Relaxed point defects in ZrSe2 (Fd-3m)

Each is one defect in a periodic cell, named by the atoms that it adds and removes. Nearby atoms may have rearranged, and its site needn't be the most stable one. Unless it was free, the lattice is the bulk crystal's, which may come from another functional.

One Se vacancy (Se31Zr16, charge +2), relaxed in r2SCAN:
47
Lattice="0 10.8551 0 -10.8551 0 0 0 0 10.8551" pbc="T T T"
Zr -10.851 5.451 0.002
Se -5.387 2.71 0.088
Se -8.141 5.463 0.089
Se -5.418 0.079 2.698
Zr -5.039 2.698 2.725
Se -2.525 2.676 2.68
Se -5.549 5.302 2.692
Se -10.771 5.432 2.699
Zr -8.154 5.814 2.725
Se -2.739 8.111 2.699
Zr -0.088 8.181 2.701
Se -8.173 8.328 2.682
Zr -2.674 10.762 2.698
Se -0.014 10.837 2.696
Se -8.153 0.075 5.436
Se -10.777 2.699 5.437
Se -5.518 2.678 5.351
Se -8.171 5.334 5.351
Zr -5.432 5.418 5.439
Se -2.753 5.429 5.425
Se -5.423 8.096 5.424
Zr -2.72 8.132 5.432
Se -0.025 8.139 5.376
Se -2.713 10.827 5.377
Zr -10.854 0.002 5.468
Zr -8.15 2.701 5.78
Se -2.742 2.71 8.113
Se -5.426 5.422 8.111
Zr -2.718 5.448 8.139
Se -0.02 5.376 8.134
Se -8.139 8.108 8.115
Zr -5.405 8.136 8.138
Se -2.719 8.13 8.124
Se -5.475 10.829 8.134
Se -0.016 10.834 8.109
Zr -0.093 2.708 8.17
Zr -8.151 10.759 8.165
Se -8.173 2.675 8.296
Zr -2.685 2.686 10.766
Se -0.001 2.705 10.829
Se -2.696 5.384 10.831
Se -0.011 8.118 10.833
Zr -8.167 8.165 10.769
Se -5.469 8.156 10.83
Se -8.145 10.849 10.827
Se -2.733 10.842 10.834
Zr -5.403 0.001 10.853

One Zr vacancy (Se32Zr15, charge -4), relaxed in r2SCAN:
47
Lattice="0 10.8551 0 -10.8551 0 0 0 0 10.8551" pbc="T T T"
Se -2.721 0.019 0.036
Se -5.391 2.675 0.003
Zr -2.732 2.734 -0.001
Se -8.179 5.467 0.007
Se -10.83 8.133 0.041
Se -5.471 5.381 2.587
Se -5.416 0.012 2.676
Se -8.119 2.734 2.723
Se -2.699 2.686 2.697
Se -10.84 5.44 2.675
Se -2.707 8.149 2.717
Se -8.169 8.154 2.691
Se -0.038 10.818 2.717
Zr -5.418 2.828 2.818
Zr -8.022 5.433 2.821
Zr -0.004 8.093 2.763
Zr -2.76 10.849 2.76
Se -8.174 0.019 5.438
Se -5.463 2.648 5.377
Se -10.837 2.679 5.436
Zr -8.029 2.827 5.419
Se -8.206 5.393 5.38
Zr -2.817 8.034 5.424
Se -0.009 8.173 5.422
Se -2.681 10.841 5.417
Zr -10.854 10.853 5.423
Se -2.644 5.47 5.477
Se -5.384 8.208 5.482
Zr -2.824 5.416 8.036
Zr -5.439 8.031 8.04
Se -10.811 0.042 8.128
Zr -8.087 0.002 8.096
Se -8.146 2.705 8.127
Zr -10.848 2.764 8.093
Se -2.74 8.118 8.119
Se -8.158 8.167 8.149
Se -2.683 2.696 8.156
Se -0.007 5.419 8.174
Se -5.434 10.847 8.173
Se -5.38 5.479 8.264
Se -0.017 2.72 10.817
Zr -8.116 8.125 10.848
Se -8.133 10.84 10.819
Zr -5.427 -0.001 10.853
Se -2.675 5.392 10.851
Zr 0.001 5.425 10.851
Se -5.457 8.178 10.853

One interstitial Se atom (Se33Zr16, charge -2), loosely relaxed in r2SCAN:
49
Lattice="0 10.8551 0 -10.8551 0 0 0 0 10.8551" pbc="T T T"
Se -2.708 5.389 0.001
Se -0.005 8.147 0.002
Se -8.4 2.53 2.481
Se -5.241 5.722 2.535
Zr -5.328 2.604 2.61
Se -2.663 2.669 2.672
Zr -8.184 5.479 2.654
Se -0.047 5.469 2.688
Se -2.709 8.143 2.748
Zr -0.004 8.138 2.696
Se -8.185 8.194 2.683
Se -5.386 10.802 2.677
Zr -2.683 10.819 2.689
Se -0.008 10.845 2.744
Se -6.753 4.007 4.043
Se -2.706 0.002 5.394
Zr -2.695 8.165 5.442
Se -0.005 8.157 5.409
Zr -0.016 10.842 5.436
Zr -8.207 2.645 5.51
Se -0.045 2.68 5.466
Zr -5.367 5.483 5.472
Se -2.67 5.471 5.473
Se -5.39 8.194 5.472
Se -8.177 10.816 5.464
Se -8.324 5.636 5.616
Se -5.215 2.521 5.704
Se -0.005 0.005 8.146
Se -2.701 2.743 8.144
Zr -0.007 2.706 8.148
Zr -5.41 8.14 8.145
Se -2.713 8.144 8.144
Se -8.176 2.682 8.198
Zr -2.71 5.443 8.159
Se -0.019 5.413 8.165
Se -5.397 5.469 8.195
Se -8.121 8.157 8.153
Zr -8.159 10.84 8.159
Se -5.458 10.844 8.154
Se -5.387 2.674 10.801
Zr -2.69 2.695 10.832
Se -0.004 2.745 10.844
Se -8.178 5.463 10.811
Zr -8.157 8.154 10.848
Se -8.103 10.85 10.849
Zr -5.402 10.823 10.824
Se -2.7 10.845 10.846
Zr -0.014 5.445 10.85
Se -5.464 8.147 10.854

One interstitial Zr atom (Se32Zr17, charge +4), loosely relaxed in r2SCAN:
49
Lattice="0 10.8551 0 -10.8551 0 0 0 0 10.8551" pbc="T T T"
Zr 0 0 0.002
Zr -10.85 5.432 0
Se -2.673 5.428 0.002
Zr -8.048 8.037 0.002
Se -5.426 8.178 0.002
Se -0.001 8.17 0.005
Se -2.684 10.853 0.006
Se -8.111 2.743 2.714
Se -2.713 2.678 2.687
Zr -5.42 2.76 2.735
Zr -8.092 5.432 2.735
Se -5.425 5.429 2.702
Se -0.005 5.392 2.672
Se -8.171 8.141 2.689
Se -2.686 8.165 2.747
Se -5.458 10.849 2.672
Se -0.016 10.836 2.675
Zr -2.841 0.001 2.827
Zr -10.848 8.01 2.827
Zr -10.853 0.001 5.437
Zr -8.115 2.735 5.416
Se -5.435 2.714 5.408
Se -0.005 2.674 5.386
Se -8.138 5.416 5.407
Zr -5.426 5.425 5.424
Se -2.717 5.426 5.429
Se -5.426 8.135 5.43
Zr -2.749 8.104 5.441
Se -0.002 8.178 5.45
Se -8.178 10.846 5.386
Se -2.674 10.85 5.451
Zr -8.011 0 8.013
Zr -10.85 2.841 8.013
Se -8.158 2.694 8.108
Se -5.433 5.419 8.139
Zr -2.76 5.426 8.106
Zr -5.423 8.09 8.106
Se -2.734 8.118 8.142
Se -10.841 0.01 8.175
Se -5.398 0 8.175
Se -2.672 2.719 8.164
Se -10.852 5.452 8.174
Se -8.131 8.179 8.167
Se -5.434 2.678 10.836
Se -0.003 2.689 10.83
Se -8.174 5.417 10.834
Se -8.165 10.847 10.83
Zr -5.424 0.001 10.854
Zr -2.813 2.806 10.854

One interstitial Zr atom (Se32Zr17, charge +3, atomic moments summing to 0.6 μB), loosely relaxed in r2SCAN:
49
Lattice="0 10.8551 0 -10.8551 0 0 0 0 10.8551" pbc="T T T"
Zr -8.049 8.039 0
Se -5.439 0.013 2.685
Se -8.122 2.733 2.7
Se -2.723 2.691 2.68
Se -10.841 5.412 2.685
Se -5.421 5.432 2.706
Se -8.159 8.131 2.685
Se -2.677 8.172 2.726
Se -0.006 10.844 2.683
Zr -2.809 0.011 2.809
Zr -5.437 2.752 2.755
Zr -8.1 5.416 2.752
Zr -10.838 8.041 2.808
Se -8.166 0.016 5.396
Se -10.834 2.684 5.398
Zr -8.114 2.735 5.426
Se -5.421 2.712 5.427
Se -8.139 5.428 5.424
Zr -5.43 5.422 5.421
Se -2.722 5.425 5.421
Se -5.429 8.129 5.418
Zr -2.736 8.117 5.419
Se -0.016 8.164 5.443
Se -2.687 10.837 5.446
Zr 0.001 10.852 5.427
Zr -0.011 2.807 8.035
Zr -8.047 10.842 8.033
Se -8.172 2.682 8.119
Se -5.431 5.419 8.132
Zr -2.75 5.435 8.094
Zr -5.414 8.101 8.092
Se -2.73 8.119 8.145
Se -10.85 0.003 8.165
Se -2.691 2.721 8.165
Se -0.012 5.436 8.162
Se -8.128 8.163 8.169
Se -5.418 10.839 8.162
Se -2.69 0 10.849
Se -5.432 2.674 10.848
Se -8.178 5.418 10.846
Se 0.001 8.163 10.847
Se -8.158 10.846 10.849
Zr -10.853 0 10.852
Zr -5.424 0.001 10.853
Se -0.004 2.695 10.85
Zr -2.81 2.805 10.85
Zr -10.851 5.431 10.853
Se -2.671 5.427 10.853
Se -5.427 8.181 10.852

Zr in place of one Se atom (Se31Zr17, charge +2), loosely relaxed in r2SCAN:
48
Lattice="0 10.8551 0 -10.8551 0 0 0 0 10.8551" pbc="T T T"
Se -2.707 5.348 0.033
Zr -0.07 5.582 0.018
Se -5.5 8.145 0.041
Zr -5.273 10.783 0.019
Se -5.433 2.698 0.094
Se -8.154 5.422 0.092
Se 0 8.182 0.06
Se -2.672 10.848 0.052
Se -8.124 0.051 0.18
Se -10.803 2.728 0.177
Se -5.406 0.112 2.74
Se -2.508 2.694 2.745
Se -5.511 5.339 2.73
Se -10.739 5.448 2.739
Se -8.165 8.339 2.74
Zr -5.008 2.72 2.804
Zr -8.13 5.84 2.803
Se -2.721 8.138 2.768
Zr -0.069 8.173 2.834
Zr -2.682 10.79 2.821
Se -0.018 10.837 2.833
Se -5.556 2.665 5.362
Se -8.189 5.295 5.361
Se -2.766 5.403 5.448
Se -0.008 2.655 5.503
Zr -5.469 5.386 5.472
Se -5.446 8.089 5.456
Zr -2.741 8.11 5.515
Se -0.049 8.111 5.49
Se -8.197 10.84 5.504
Se -2.741 10.8 5.48
Zr -0.014 10.84 5.598
Zr -8.244 2.606 5.738
Zr -2.725 5.383 8.125
Zr -5.474 8.128 8.137
Se -5.448 0.005 8.221
Se -2.704 2.71 8.161
Se -8.026 2.825 8.188
Se -10.85 5.405 8.219
Se -5.43 5.425 8.168
Se -8.148 8.149 8.156
Se -2.766 8.093 8.181
Se -10.835 0.018 8.274
Zr -0.001 2.704 8.262
Zr -8.148 10.848 8.262
Zr -8.173 2.683 10.687
Zr -2.58 2.688 10.809
Zr -8.161 8.273 10.806

Zr in place of one Se atom (Se31Zr17, charge +4), loosely relaxed in r2SCAN:
48
Lattice="0 10.8551 0 -10.8551 0 0 0 0 10.8551" pbc="T T T"
Se -8.161 0.075 0.019
Se -2.67 5.395 0.023
Se -5.464 8.191 0.03
Se -2.715 0.028 0.059
Se -5.422 2.736 0.06
Se -8.124 5.433 0.054
Se -10.83 8.141 0.068
Zr -9.217 1.669 1.723
Se -5.511 0.081 2.725
Se -2.686 2.665 2.721
Se -10.778 5.33 2.714
Se -5.446 5.411 2.727
Zr -8.073 5.584 2.747
Se -8.197 8.159 2.731
Se -2.706 8.155 2.742
Se -0.016 10.831 2.712
Zr -5.256 2.782 2.75
Zr -0.038 7.956 2.764
Zr -2.884 10.82 2.755
Se -8.138 0.04 5.345
Se -10.81 2.711 5.331
Se -2.679 0.004 5.421
Se -5.452 2.721 5.4
Se -8.141 5.4 5.396
Se -0.002 8.172 5.428
Zr -8.089 2.758 5.466
Zr -5.416 5.448 5.48
Se -2.732 5.448 5.471
Se -5.417 8.133 5.476
Zr -2.721 8.143 5.459
Zr -0.024 10.824 5.532
Zr -0.005 2.775 7.946
Zr -8.091 0.007 7.961
Se -8.159 2.712 8.08
Se -5.441 0.024 8.194
Se -10.786 0.08 8.164
Se -2.666 2.719 8.186
Se -10.841 5.425 8.183
Se -5.414 5.453 8.162
Zr -2.722 5.458 8.153
Zr -5.413 8.144 8.158
Se -2.73 8.138 8.161
Se -8.149 8.202 8.198
Zr -2.787 2.729 10.828
Zr -0.013 5.508 10.834
Zr -8.13 8.071 10.844
Zr -5.35 10.847 10.846
Se -10.792 2.701 10.852

Zr in place of one Se atom (Se31Zr17, charge +6), loosely relaxed in r2SCAN:
48
Lattice="0 10.8551 0 -10.8551 0 0 0 0 10.8551" pbc="T T T"
Se -2.742 0.014 0.024
Se -2.655 5.384 0.039
Se -10.847 8.118 0.033
Se -5.478 8.206 0.047
Se -8.11 5.408 0.135
Se -5.463 2.749 0.154
Zr -9.379 1.548 1.582
Se -0.079 10.755 2.622
Se -5.526 0.176 2.723
Se -2.51 2.648 2.674
Se -10.67 5.298 2.697
Se -5.427 5.419 2.744
Se -2.749 8.104 2.734
Se -8.212 8.329 2.689
Zr -2.911 10.74 2.744
Zr -5.001 2.827 2.821
Zr -8.017 5.838 2.81
Zr -0.116 7.917 2.752
Se -10.706 2.7 5.301
Se -2.673 0.013 5.385
Se -8.133 0.123 5.351
Se -5.434 2.734 5.426
Se -8.126 5.403 5.413
Se -10.847 8.162 5.392
Zr -5.385 5.481 5.5
Se -2.703 5.456 5.474
Zr -2.721 8.148 5.489
Se -5.411 8.163 5.478
Zr -0.012 10.818 5.54
Zr -8.039 2.797 5.788
Zr -0.117 2.768 7.928
Zr -8.103 10.762 7.981
Se -10.833 0.039 8.123
Se -2.743 2.724 8.124
Se -8.149 8.134 8.142
Se -5.476 0.048 8.183
Se -10.823 5.392 8.156
Se -5.406 5.467 8.184
Zr -2.727 5.491 8.157
Zr -5.384 8.15 8.16
Se -2.707 8.165 8.174
Se -8.199 2.679 8.281
Se -8.216 0.005 10.828
Zr -5.337 0 10.832
Se -0.03 2.645 10.766
Zr -2.847 2.738 10.765
Zr -0.004 5.525 10.803
Zr -8.124 8.03 10.781

Zr in place of one Se atom (Se31Zr17, charge +3, atomic moments summing to 0.6 μB), loosely relaxed in r2SCAN:
48
Lattice="0 10.8551 0 -10.8551 0 0 0 0 10.8551" pbc="T T T"
Se -2.709 5.344 0.038
Zr -0.08 5.567 0.032
Se -5.493 8.15 0.047
Zr -5.281 10.789 0.022
Se -2.679 10.85 0.048
Se -8.15 0.058 0.115
Se -5.458 2.706 0.098
Se -8.139 5.404 0.128
Se -10.841 8.167 0.061
Se -10.804 2.703 0.159
Se -5.406 0.106 2.723
Se -2.503 2.684 2.739
Se -5.541 5.323 2.73
Se -10.739 5.447 2.734
Se -8.164 8.354 2.744
Zr -5.009 2.716 2.808
Se -2.727 8.129 2.776
Zr -0.085 8.178 2.836
Zr -2.681 10.784 2.818
Se -0.012 10.837 2.81
Zr -8.134 5.848 2.853
Se -5.578 2.666 5.36
Se -8.189 5.345 5.414
Se -8.19 0.044 5.487
Se -0.032 2.674 5.499
Zr -5.439 5.377 5.482
Se -2.758 5.408 5.456
Se -5.438 8.081 5.474
Zr -2.737 8.111 5.516
Se -0.04 8.128 5.486
Se -2.746 10.812 5.476
Zr -0.043 0 5.569
Zr -8.273 2.679 5.719
Zr -2.71 5.388 8.14
Zr -5.408 8.118 8.145
Se -2.7 2.717 8.162
Se -8.022 2.782 8.197
Se -10.843 5.394 8.225
Se -5.424 5.426 8.174
Se -8.137 8.125 8.182
Se -2.734 8.105 8.194
Zr -8.14 10.765 8.178
Se -5.463 10.849 8.212
Se -10.821 0.024 8.252
Zr -0.005 2.711 8.25
Zr -8.179 2.708 10.688
Zr -2.598 2.681 10.811
Zr -8.152 8.236 10.838

Zr in place of one Se atom (Se31Zr17, charge +5, atomic moments summing to 0.5 μB), loosely relaxed in r2SCAN:
48
Lattice="0 10.8551 0 -10.8551 0 0 0 0 10.8551" pbc="T T T"
Se -2.713 0.019 0.038
Se -2.67 5.393 0.028
Se -10.839 8.145 0.043
Se -5.467 8.191 0.032
Se -5.435 2.739 0.105
Se -8.121 5.427 0.099
Zr -9.269 1.606 1.646
Se -5.505 0.124 2.719
Se -2.595 2.669 2.701
Se -10.733 5.344 2.709
Se -5.448 5.407 2.733
Se -2.734 8.127 2.738
Se -8.193 8.25 2.704
Zr -2.881 10.773 2.746
Se -0.047 10.803 2.701
Zr -5.111 2.794 2.783
Zr -8.061 5.733 2.78
Zr -0.088 7.965 2.751
Se -10.767 2.706 5.347
Se -2.691 0.003 5.406
Se -8.145 0.086 5.36
Se -5.45 2.719 5.411
Se -8.143 5.403 5.408
Se -0.002 8.16 5.41
Se -2.721 5.447 5.468
Zr -5.407 5.458 5.483
Se -5.416 8.143 5.471
Zr -2.723 8.14 5.48
Zr -0.034 10.815 5.542
Zr -8.076 2.777 5.647
Zr -0.077 2.764 7.965
Zr -8.099 10.788 7.981
Se -2.717 2.723 8.149
Se -5.454 0.03 8.176
Se -10.811 0.052 8.152
Se -8.175 2.69 8.175
Se -10.834 5.408 8.165
Se -5.411 5.454 8.171
Zr -2.728 5.478 8.151
Se -8.143 8.148 8.153
Zr -5.389 8.139 8.154
Se -2.71 8.155 8.17
Se -8.152 0.024 10.836
Se -10.843 2.708 10.818
Zr -2.808 2.734 10.79
Zr -0.015 5.531 10.813
Zr -8.125 8.056 10.794
Zr -5.326 10.846 10.826
